Relaxed point defects in Cr2B (I4/mcm)

Each is one defect in a periodic cell, named by the atoms that it adds and removes. Nearby atoms may have rearranged, and its site needn't be the most stable one. Unless it was free, the lattice is the bulk crystal's, which may come from another functional.

One Cr vacancy (B32Cr63), relaxed in r2SCAN:
95
Lattice="-10.2164 0 0 5.1082 5.1082 8.4906 0 20.4328 16.9812" pbc="T T T"
Cr -9.358 1.718 2.109
Cr -4.254 1.703 2.121
B -7.662 2.554 3.201
B -2.552 2.555 3.176
Cr -4.256 3.406 4.245
Cr 0.848 3.403 4.238
Cr -6.815 4.263 4.24
Cr -1.706 4.253 4.243
B -5.107 5.111 5.314
B 0.001 5.108 5.3
Cr -3.4 4.256 6.367
Cr 1.702 4.256 6.373
Cr -6.805 5.965 6.377
Cr -1.701 5.968 6.367
Cr -9.362 6.812 6.369
Cr -4.25 6.826 6.381
B -5.101 5.115 7.421
B -0.001 5.117 7.443
B -7.656 7.67 7.421
B -2.593 7.673 7.489
Cr -3.399 5.935 8.491
Cr 1.723 5.963 8.491
Cr -0.869 6.821 8.491
Cr -5.9 6.87 8.491
Cr 0.853 8.514 8.491
Cr -6.835 9.372 8.491
Cr -1.711 9.368 8.491
B -2.593 7.673 9.492
B -5.097 10.178 9.492
B 2.561 7.67 9.56
B -0.007 10.21 9.561
Cr -5.945 8.521 10.6
Cr -0.862 8.5 10.615
Cr -3.44 9.331 10.566
Cr 1.702 9.37 10.614
Cr -6.802 11.069 10.614
Cr -1.714 11.056 10.613
Cr -9.367 11.923 10.613
Cr -4.271 11.909 10.615
B -5.108 10.217 11.692
B -0.006 10.213 11.665
B -7.662 12.772 11.681
B -2.557 12.765 11.665
Cr -3.399 11.064 12.73
Cr 1.698 11.064 12.738
Cr -5.959 11.92 12.736
Cr -0.849 11.921 12.738
Cr -4.256 13.623 12.736
Cr 0.848 13.619 12.744
Cr -6.815 14.479 12.741
Cr -1.706 14.469 12.738
B -2.552 12.772 13.805
B 2.554 12.77 13.78
B -5.114 15.321 13.807
B 0 15.325 13.78
Cr -0.836 13.629 14.872
Cr 4.246 13.608 14.857
Cr 1.669 14.439 14.906
Cr -3.407 14.478 14.858
Cr -6.822 16.165 14.859
Cr -1.694 16.178 14.858
Cr -4.259 17.031 14.859
Cr 0.838 17.017 14.857
B -5.116 15.318 15.911
B -7.669 17.871 15.911
B -2.546 17.878 15.934
B 0.011 15.286 15.98
Cr -3.414 16.168 16.981
Cr 1.705 16.168 16.981
Cr -5.959 17.028 16.981
Cr -0.842 17.009 16.981
Cr -4.256 18.731 16.981
Cr 0.852 18.732 16.981
Cr -6.819 19.573 16.981
Cr -1.7 19.602 16.981
B -2.546 17.878 18.029
B -5.109 20.441 18.029
B 2.547 17.871 18.052
B 0.008 20.44 18.05
Cr -5.956 18.728 19.103
Cr -0.851 18.733 19.102
Cr -3.406 19.58 19.099
Cr 1.708 19.58 19.105
Cr -6.809 21.293 19.105
Cr -1.697 21.29 19.095
B -5.107 20.433 20.172
B 0.001 20.435 20.157
Cr -3.399 21.28 21.232
Cr 1.698 21.281 21.224
Cr -5.959 22.136 21.227
Cr -0.849 22.138 21.224
B -2.557 22.981 22.298
B 2.554 22.988 22.281
Cr -0.848 23.836 23.35
Cr -5.959 23.842 23.351
